Relaxed surfaces of KS9 (C2)

Miller indices refer to the conventional cell with roughly a = 9.0 Å, b = 9.0 Å, c = 28.0 Å, beta = 99.2°. A slab's termination, or an adsorbate's site, needn't be the most stable one. Unless it was free, the lattice is the bulk crystal's, which may come from another functional.

A (11-1) slab (16 K and 144 S atoms), relaxed in r2SCAN+rVV10 with the first 52 atoms held:
160
Lattice="12.6179 0 0 2.3241 27.7657 0 0 0 28.049" pbc="T T F"
S 5.891 2.875 12.026
S 12.2 2.875 12.026
S 5.368 10.222 12.094
S 11.677 10.222 12.094
S 6.52 11.924 12.183
S 12.829 11.924 12.183
S 7.382 18.374 12.45
S 13.691 18.374 12.45
S 2.356 22.243 12.482
S 8.665 22.243 12.482
S 5.317 13.548 12.568
S 11.626 13.548 12.568
S 7.962 26.561 12.68
S 14.271 26.561 12.68
S 7.007 23.406 12.836
S 13.316 23.406 12.836
S 4.162 0.196 12.969
S 10.471 0.196 12.969
S 3.825 5.234 13.318
S 10.134 5.234 13.318
S 4.559 7.158 13.302
S 10.868 7.158 13.302
K 1.377 7.618 13.4
K 7.686 7.618 13.4
S 5.289 3.841 13.751
S 11.598 3.841 13.751
S 3.848 19.584 14.025
S 10.157 19.584 14.025
S 4.279 24.667 14.344
S 10.588 24.667 14.344
S 5.549 20.695 14.418
S 11.858 20.695 14.418
K 1.351 15.679 14.534
K 7.66 15.679 14.534
S 4.514 16.203 14.553
S 10.823 16.203 14.553
S 2.222 2.42 14.779
S 8.531 2.42 14.779
S 0.771 0.963 14.965
S 7.08 0.963 14.965
S 3.178 11.468 15.09
S 9.487 11.468 15.09
S 3.616 17.924 15.235
S 9.925 17.924 15.235
S 5.196 26.125 15.473
S 11.505 26.125 15.473
S 3.629 23.178 15.609
S 9.938 23.178 15.609
S 3.039 9.651 16.046
S 9.348 9.651 16.046
S 5.169 21.889 16.06
S 11.478 21.889 16.06
S 3.937 20.029 7.547
S 10.253 20.634 7.53
S 12.032 21.643 7.764
S 5.397 21.411 7.872
S 4.21 25.458 7.917
S 10.701 25.617 7.874
S 10.614 17.273 8.232
K 7.331 17.766 8.396
S 2.114 3.251 8.503
S 8.391 3.314 8.49
S 4.201 18.249 8.538
K 13.64 18.244 8.502
S 0.683 1.781 8.699
S 6.987 1.822 8.709
S 10.084 19.116 8.929
S 2.89 12.335 8.994
S 9.202 12.34 8.991
S 5.138 26.93 9.028
S 11.575 27.11 8.99
S 10.185 24.063 9.128
S 3.556 23.944 9.151
S 11.799 22.849 9.451
S 5.081 22.63 9.563
S 2.864 10.51 9.941
S 9.174 10.513 9.935
S 1.389 0.316 9.965
S 7.765 0.384 9.962
S 1.388 7.456 10.089
S 7.689 7.474 10.103
S 4.822 9.889 10.137
S 11.131 9.894 10.136
K 4.466 6.63 10.159
K 10.778 6.648 10.157
S 8.725 4.18 10.345
S 2.415 4.149 10.352
S 2.849 13.856 10.373
S 9.168 13.857 10.373
S 1.016 5.592 10.85
S 4.793 14.427 10.777
S 11.114 14.424 10.768
S 2.031 21.146 10.759
S 8.34 21.181 10.752
S 7.328 5.612 10.871
S 6.771 19.905 11.192
S 13.044 19.933 11.241
S 7.603 16.624 11.388
S 13.893 16.645 11.359
S 4.338 1.614 11.498
S 10.646 1.618 11.5
K 10.669 17.468 11.606
K 4.315 17.565 11.616
S 7.104 25.025 11.57
S 13.408 25.031 11.575
S 4.959 8.897 16.258
S 11.277 8.915 16.257
S 3.744 27.325 16.312
S 10.062 27.331 16.308
K 4.492 5.752 16.391
K 10.791 5.772 16.39
S 7.71 6.535 16.461
S 1.417 6.556 16.469
S 3.135 12.979 16.472
S 9.382 12.992 16.463
S 8.796 3.247 16.649
S 2.47 3.257 16.647
S 5.093 13.56 16.852
S 11.313 13.627 16.88
S 0.998 4.635 17.065
S 7.325 4.617 17.091
S 8.351 20.308 17.294
S 13.115 19.171 17.513
S 7.948 15.784 17.697
S 1.996 20.428 17.664
S 1.641 15.794 17.804
K 4.816 16.575 17.815
K 10.911 16.73 17.929
S 6.911 19.022 18.03
S 13.661 24.513 18.001
S 6.788 10.989 18.113
S 13.066 11.062 18.094
S 7.087 24.242 18.061
S 5.578 9.33 18.183
S 11.902 9.37 18.173
S 5.561 2.09 18.541
S 12.001 2.134 18.602
S 5.687 12.646 18.596
S 11.924 12.685 18.604
S 4.098 0.68 18.848
S 10.487 0.757 18.77
S 8.318 25.698 18.842
S 8.847 21.529 18.892
S 7.723 17.371 18.976
S 13.959 17.356 19.048
S 12.942 22.953 19.141
S 14.709 25.788 19.225
S 7.18 22.633 19.345
S 14.421 21.575 19.423
S 4.617 6.278 19.532
S 10.932 6.329 19.524
K 1.454 6.206 19.714
K 7.755 6.269 19.698
S 2.95 18.216 19.728
S 7.205 26.948 20.033
S 13.372 27.071 20.119
S 5.8 3.183 20.316
S 12.085 3.239 20.385
S 10.568 4.584 20.549
S 4.313 4.544 20.597

A (11-2) slab (8 K and 72 S atoms), relaxed in r2SCAN+rVV10 with the first 47 atoms held:
80
Lattice="6.309 0 0 2.4289 28.8168 0 0 0 31.3042" pbc="T T F"
S 0.666 4.241 12.075
S 0.931 8.563 12.338
S 2.363 7.086 12.548
S 6.743 23.454 12.509
S 7.007 27.339 12.463
S 2.356 26.137 12.648
S 1.85 0.311 13.275
S 2.767 2.115 13.661
S 3.126 15.66 13.651
K 1.324 11.457 13.797
S 1.308 3.547 13.903
S 4.506 11 13.908
K 4.424 21.486 13.964
S 2.982 17.625 14.242
S 7.666 20.601 14.166
S 7.382 22.636 14.295
S 4.896 18.39 14.467
S 5.839 6.588 14.614
S 4.281 5.23 14.681
S 3.773 9.274 14.756
S 5.549 25.581 15.064
S 3.629 28.335 15.06
S 3.848 24.41 15.19
S 2.986 14.436 15.3
S 5.236 8.206 15.75
S 4.907 13.93 15.884
S 5.169 27.369 16.025
S 5.317 18.338 16.494
S 4.705 1.337 16.643
S 4.11 4.583 16.625
S 6.52 16.708 16.851
S 5.585 3.195 16.972
S 1.406 11.906 16.953
S 3.616 23.437 17
S 4.514 21.591 17.132
S 2.17 7.371 17.292
K 4.459 11.112 17.272
K 7.66 21.111 17.342
S 5.368 15.135 17.507
S 8.36 26.312 17.577
S 0.719 6.138 18.091
S 0.984 10.46 18.355
S 4.631 0.419 18.479
S 6.796 25.351 18.525
S 2.416 8.984 18.565
S 2.408 28.034 18.664
S 1.902 2.208 19.292
S 4.517 3.894 7.505
S 4.561 8.135 8.157
K 1.423 7.644 8.608
S 3.159 2.813 8.752
S 5.689 4.966 8.76
S 4.707 6.632 9.527
S 5.49 0.903 10.243
S 4.123 2.45 10.479
S 6.885 27.961 10.5
S 1.357 9.947 10.878
K 4.46 9.454 11.142
S 2.133 5.46 11.272
S 8.315 24.41 11.566
S 3.154 17.597 19.248
S 2.822 4.006 19.69
S 1.381 5.459 19.917
K 4.43 23.435 20.037
S 3.058 19.471 20.084
S 4.98 20.244 20.246
S 7.704 22.501 20.196
S 7.395 24.53 20.313
S 3.101 16.167 20.721
S 1.238 1.433 21.082
S 5.034 15.601 21.135
S 5.497 27.466 21.188
S 3.812 26.327 21.625
S 2.785 0.495 22.057
S 6.781 18.239 22.215
S 5.59 19.911 22.192
S 5.668 16.612 22.804
S 4.626 23.404 23.209
K 7.783 23.26 23.325
S 3.974 25.342 23.439

A (001) slab (4 K and 36 S atoms), relaxed in r2SCAN+rVV10 with the first 25 atoms held:
40
Lattice="6.309 0 0 0.0524 6.3087 0 0 0 41.3125" pbc="T T F"
S 2.899 1.923 12.67
S 0.311 5.442 12.728
S 4.457 2.267 13.985
S 1.763 5.05 14.144
S 4.628 0.607 15.187
S 1.12 3.515 15.356
S 3.153 0.694 16.615
S 5.971 4.177 16.649
S 4.033 1.567 18.288
S 0.579 5.086 18.253
S 1.229 3.622 19.546
S 4.107 0.091 19.716
S 5.998 2.993 20.758
S 2.449 0.276 20.917
S 2.806 1.831 22.233
S 5.618 4.447 22.174
S 1.01 4.679 23.329
S 4.371 1.215 23.434
S 1.242 3.245 24.801
S 3.785 6.066 24.751
K 0.381 0.419 25.749
S 0.343 3.675 26.601
S 3.449 0.493 26.653
K 3.506 3.619 27.123
S 6.218 0.871 28.853
K 1.343 1.124 8.341
S 4.447 1.249 8.293
S 1.295 4.314 8.288
K 4.515 4.37 8.836
S 5.038 0.901 10.235
S 1.712 3.618 10.181
S 3.49 0.333 11.472
S 0.153 3.761 11.53
S 1.818 1.331 29.521
S 5.855 5.263 29.516
S 1.651 2.494 31.208
S 4.664 5.409 31.187
S 1.824 1.308 32.878
S 5.835 5.246 32.868
S 6.249 0.823 33.54
